Relaxed structures: Ba(110) on Mo2C(111) (ζ-Fe2N structure)

The metal film is strained to fit the substrate, and the learned potential PET-MAD placed it. DFT then relaxed the substrate's upper half and the film's two nearest planes, with the rest of the film rigid.

The strained film alone (32 Ba atoms), relaxed in r2SCAN+rVV10:
32
Lattice="-10.1912 6.9775 0 -10.868 -6.9775 0 0 0 32.0954" pbc="T T F"
Ba -13.381 -4.689 16.07
Ba -8.054 -4.692 16.081
Ba -15.803 -1.207 16.078
Ba -10.544 -1.246 16.097
Ba -5.274 -1.168 16.085
Ba -12.908 2.321 16.097
Ba -7.859 2.285 16.053
Ba -10.186 5.875 16.097
Ba -10.707 -4.701 19.499
Ba -18.429 -1.206 19.496
Ba -13.166 -1.206 19.49
Ba -7.912 -1.219 19.497
Ba -2.629 -1.216 19.499
Ba -15.606 2.282 19.476
Ba -10.357 2.275 19.527
Ba -5.127 2.272 19.481
Ba -13.328 -4.745 22.993
Ba -8.064 -4.745 22.993
Ba -15.792 -1.257 22.993
Ba -10.527 -1.257 22.993
Ba -5.262 -1.257 22.993
Ba -12.99 2.232 22.993
Ba -7.725 2.232 22.993
Ba -10.188 5.721 22.993
Ba -10.696 -4.745 26.535
Ba -18.424 -1.257 26.535
Ba -13.159 -1.257 26.535
Ba -7.894 -1.257 26.535
Ba -2.63 -1.257 26.535
Ba -15.622 2.232 26.535
Ba -10.358 2.232 26.535
Ba -5.093 2.232 26.535

The substrate's slab alone (36 C and 72 Mo atoms), relaxed in r2SCAN+rVV10:
108
Lattice="-10.1912 6.9775 0 -10.868 -6.9775 0 0 0 32.0954" pbc="T T F"
Mo -18.311 0.836 5.5
Mo -11.291 0.836 5.5
Mo -4.271 0.836 5.5
C -13.7 -4.876 6.064
C -15.313 -1.649 6.086
C -8.293 -1.649 6.086
Mo -15.505 0.463 6.064
Mo -8.486 0.463 6.064
Mo -1.466 0.463 6.064
C -16.871 2.102 6.064
C -9.851 2.102 6.064
C -11.465 5.328 6.086
Mo -13.281 -1.49 6.278
Mo -6.261 -1.49 6.278
Mo -9.433 5.487 6.278
Mo -17.339 -1.716 6.608
Mo -10.319 -1.716 6.608
Mo -3.3 -1.716 6.608
C -10.26 -3.76 6.891
Mo -15.2 -3.595 6.91
Mo -8.18 -3.595 6.91
C -13.432 3.217 6.891
C -6.412 3.217 6.891
Mo -11.352 3.382 6.91
C -18.816 -0.235 7.039
C -11.796 -0.235 7.039
C -4.777 -0.235 7.039
Mo -12.305 -3.834 7.264
Mo -15.476 3.144 7.264
Mo -8.456 3.144 7.264
Mo -10.14 -5.774 7.472
Mo -13.312 1.203 7.472
Mo -6.292 1.203 7.472
Mo -17.332 0.91 8.03
Mo -10.313 0.91 8.03
Mo -3.293 0.91 8.03
Mo -15.2 -0.946 8.271
Mo -8.18 -0.946 8.271
Mo -11.351 6.031 8.271
Mo -12.301 -1.238 8.809
Mo -5.282 -1.238 8.809
Mo -8.453 5.739 8.809
Mo -10.09 -3.169 9.06
Mo -13.262 3.809 9.06
Mo -6.242 3.809 9.06
C -10.583 -6.785 9.286
C -12.168 -3.296 9.286
C -5.149 -3.296 9.286
C -13.754 0.193 9.286
C -6.734 0.193 9.286
C -8.32 3.682 9.286
Mo -14.247 -3.429 9.51
Mo -7.227 -3.429 9.51
Mo -10.399 3.549 9.51
Mo -11.98 -5.312 9.885
Mo -15.151 1.665 9.885
Mo -8.131 1.665 9.885
C -15.7 -2.022 10.085
C -8.68 -2.022 10.085
C -17.248 1.529 10.08
C -10.228 1.529 10.08
C -3.208 1.529 10.08
C -11.852 4.955 10.085
Mo -9.148 -5.609 10.325
Mo -12.319 1.368 10.325
Mo -5.3 1.368 10.325
Mo -17.116 -0.535 10.541
Mo -10.096 -0.535 10.541
Mo -3.076 -0.535 10.541
Mo -14.241 -0.851 11.072
Mo -7.221 -0.851 11.072
Mo -10.393 6.127 11.072
Mo -12.102 -2.686 11.32
Mo -5.082 -2.686 11.32
Mo -8.254 4.292 11.32
Mo -16.125 -2.995 11.905
Mo -9.105 -2.995 11.905
Mo -12.277 3.983 11.905
Mo -17.125 2.05 12.104
Mo -10.106 2.05 12.104
Mo -3.086 2.05 12.104
C -17.64 -1.544 12.305
C -10.621 -1.544 12.305
C -3.601 -1.544 12.305
Mo -11.062 -5.164 12.452
C -8.979 -5.006 12.481
Mo -14.233 1.814 12.452
Mo -7.213 1.814 12.452
C -12.15 1.971 12.481
C -5.13 1.971 12.481
Mo -19.119 -0.074 12.75
Mo -12.099 -0.074 12.75
Mo -5.079 -0.074 12.75
Mo -16.155 -0.296 13.077
Mo -9.135 -0.296 13.077
Mo -2.116 -0.296 13.077
C -12.555 -3.866 13.289
Mo -13.936 -2.245 13.29
Mo -6.916 -2.245 13.29
C -14.127 -0.138 13.263
C -7.107 -0.138 13.263
C -15.726 3.112 13.289
C -8.706 3.112 13.289
Mo -10.088 4.732 13.29
C -10.278 6.84 13.263
Mo -11.117 -2.603 13.857
Mo -4.097 -2.603 13.857
Mo -7.269 4.374 13.857

The strained film alone (32 Ba atoms), relaxed in r2SCAN+rVV10:
32
Lattice="-10.1912 6.9775 0 -10.868 -6.9775 0 0 0 32.0954" pbc="T T F"
Ba -15.87 -1.871 16.134
Ba -10.606 -1.871 16.134
Ba -5.341 -1.871 16.134
Ba -18.334 1.618 16.134
Ba -13.069 1.618 16.134
Ba -7.804 1.618 16.134
Ba -2.539 1.618 16.134
Ba -10.267 5.107 16.134
Ba -10.786 -5.354 19.515
Ba -13.249 -1.866 19.515
Ba -7.984 -1.866 19.515
Ba -15.712 1.623 19.515
Ba -10.447 1.623 19.515
Ba -5.182 1.623 19.515
Ba -12.91 5.112 19.515
Ba -7.646 5.112 19.515
Ba -15.875 -1.872 23.049
Ba -10.611 -1.872 23.049
Ba -5.346 -1.872 23.049
Ba -18.338 1.617 23.049
Ba -13.074 1.617 23.049
Ba -7.809 1.617 23.049
Ba -2.544 1.617 23.049
Ba -10.272 5.105 23.049
Ba -10.78 -5.361 26.59
Ba -13.243 -1.872 26.59
Ba -7.978 -1.872 26.59
Ba -15.706 1.617 26.59
Ba -10.441 1.617 26.59
Ba -5.177 1.617 26.59
Ba -12.905 5.105 26.59
Ba -7.64 5.105 26.59
